Relaxed point defects in MgZnSn2As4 (I-4)

Each is one defect in a periodic cell, named by the atoms that it adds and removes. Nearby atoms may have rearranged, and its site needn't be the most stable one. Unless it was free, the lattice is the bulk crystal's, which may come from another functional.

K in place of one Zn atom (As24KMg6Sn12Zn5, charge -1), loosely relaxed in r2SCAN+rVV10:
48
Lattice="2.9711 -8.9134 -5.9239 2.9711 8.9134 -5.9239 8.9134 -2.9711 5.9239" pbc="T T T"
Zn 5.966 -3.003 -8.953
K 4.965 2.811 -8.927
As 4.597 -4.416 -7.478
As 7.407 -1.594 -7.525
As 3.893 0.881 -6.812
Sn 6.039 -5.98 -5.959
Mg 3.272 -2.826 -5.962
Mg 8.965 -2.925 -5.94
Sn 6.061 -0.082 -5.879
Mg 2.939 3.014 -5.804
As 4.399 -7.318 -4.5
As 7.569 -4.503 -4.429
As 13.506 -4.498 -4.443
As 10.379 -1.388 -4.404
As 7.607 1.434 -4.399
As 4.482 4.532 -4.428
As 4.596 -1.488 -4.249
Sn 5.849 -8.918 -3.128
Zn 8.826 -6.027 -3.001
Sn 11.745 -3.183 -2.988
Zn 3.065 -0.026 -2.963
Sn 6.021 2.967 -2.991
Zn 8.955 -0.028 -2.947
Sn 6.042 -3.093 -2.833
As 7.293 -7.357 -1.656
As 4.364 -4.608 -1.586
As 10.274 -10.405 -1.463
As 10.283 -4.764 -1.495
As 7.615 -1.484 -1.483
As 1.577 -1.392 -1.544
As 4.522 1.395 -1.55
As 10.421 1.406 -1.547
As 7.523 4.531 -1.51
Sn 8.772 -8.781 -0.109
Sn 3.071 -2.973 -0.068
Mg 0.037 0.045 -0.062
Mg 5.939 -5.866 -0.016
Mg 6.051 -0.034 -0.025
Sn 8.972 2.955 -0.011
Sn 9.001 -3.054 0.054
As 10.114 -6.884 0.973
As 4.547 -1.497 1.489
As 7.398 1.535 1.53
As 7.252 -4.278 1.567
As 10.483 -1.547 1.611
Sn 8.852 -5.815 2.92
Zn 5.893 -2.864 2.994
Sn 8.899 -0.017 3.011

K in place of one Zn atom (As24KMg6Sn12Zn5, charge +1), loosely relaxed in r2SCAN+rVV10:
48
Lattice="2.9711 -8.9134 -5.9239 2.9711 8.9134 -5.9239 8.9134 -2.9711 5.9239" pbc="T T T"
Sn 8.896 -0.136 -8.859
Zn 5.961 -3.045 -8.824
As 4.605 1.581 -7.483
As 7.342 -1.616 -7.378
As 4.543 -4.449 -7.338
Sn 11.627 0.063 -5.955
Sn 6.157 -5.971 -5.938
Mg 8.917 -2.981 -5.86
Mg 3.124 -2.793 -5.945
Sn 5.961 0.047 -5.894
Mg 3.05 2.903 -5.903
Sn 5.985 5.903 -5.901
As 4.902 -8.055 -5.032
As 7.608 1.444 -4.42
As 4.41 4.497 -4.375
As 13.389 -4.575 -4.254
As 7.517 -4.484 -4.296
As 4.451 -1.374 -4.306
As 10.302 -1.433 -4.315
K 2.928 -5.969 -4.11
Sn 6.063 3.002 -3.004
Zn 8.904 -5.944 -2.896
Zn 2.991 0.041 -2.911
Zn 8.906 0.02 -2.911
Sn 5.939 -2.96 -2.837
Sn 11.883 -2.942 -2.844
Sn 11.819 3.006 -2.809
Zn 8.931 5.945 -2.814
As 7.318 -7.33 -1.621
As 4.296 -4.548 -1.622
As 4.559 1.428 -1.597
As 10.293 -4.504 -1.454
As 1.577 -1.382 -1.466
As 7.512 -1.391 -1.459
As 10.288 -10.387 -1.393
As 10.328 1.367 -1.42
As 7.518 4.517 -1.432
Mg 5.883 -5.833 -0.043
Mg 11.664 5.739 -0.041
Sn 8.892 -2.945 0.11
Mg 5.938 -0.009 0.055
Sn 8.888 2.915 0.115
As 9.877 -6.804 0.973
As 7.278 -4.365 1.596
As 4.609 -1.635 1.566
As 10.48 -1.51 1.597
As 7.321 1.505 1.636
Sn 8.913 -0.012 3.051

K in place of one Zn atom (As24KMg6Sn12Zn5, atomic moments summing to 0.6 μB), relaxed in r2SCAN+rVV10:
48
Lattice="2.9711 -8.9134 -5.9239 2.9711 8.9134 -5.9239 8.9134 -2.9711 5.9239" pbc="T T T"
K 4.873 3.043 -9.155
Zn 6.025 -3.017 -8.935
As 4.671 -4.469 -7.488
As 7.429 -1.613 -7.473
As 4.14 1.062 -7.028
Mg 3.021 -8.844 -5.925
Sn 6.095 -6.002 -5.924
Mg 3.425 -2.969 -5.871
Mg 9.02 -2.908 -5.889
Sn 6.076 -0.105 -5.831
Mg 2.968 2.998 -5.817
As 4.386 -7.248 -4.45
As 7.616 -4.491 -4.398
As 13.541 -4.522 -4.396
As 7.628 1.445 -4.412
As 4.505 4.506 -4.422
As 10.454 -1.402 -4.332
As 4.573 -1.455 -4.207
Sn 5.797 -8.929 -3.126
Zn 8.878 -6.029 -2.973
Zn 8.977 -0.008 -2.964
Sn 6.038 2.952 -2.971
Sn 11.78 -3.257 -2.9
Zn 3.034 0.002 -2.926
Zn 8.798 6.069 -2.89
Sn 6.049 -3.087 -2.842
As 7.275 -7.369 -1.7
As 4.339 -4.605 -1.635
As 10.456 1.413 -1.568
As 10.302 -10.427 -1.472
As 7.619 -1.46 -1.507
As 1.567 -1.381 -1.514
As 4.546 1.365 -1.532
As 7.524 4.511 -1.471
As 10.202 -4.92 -1.186
Sn 8.731 -8.826 -0.182
Mg 5.934 -5.861 -0.06
Sn 3.076 -2.989 -0.067
Mg 6.073 -0.039 0.012
Sn 9.018 2.957 0.003
Sn 8.933 -3 0.107
As 9.989 -6.699 0.759
As 4.517 -1.483 1.495
As 7.436 1.545 1.541
As 7.167 -4.235 1.562
As 10.496 -1.546 1.607
Sn 8.797 -5.717 2.921
Sn 8.92 -0.015 3.016
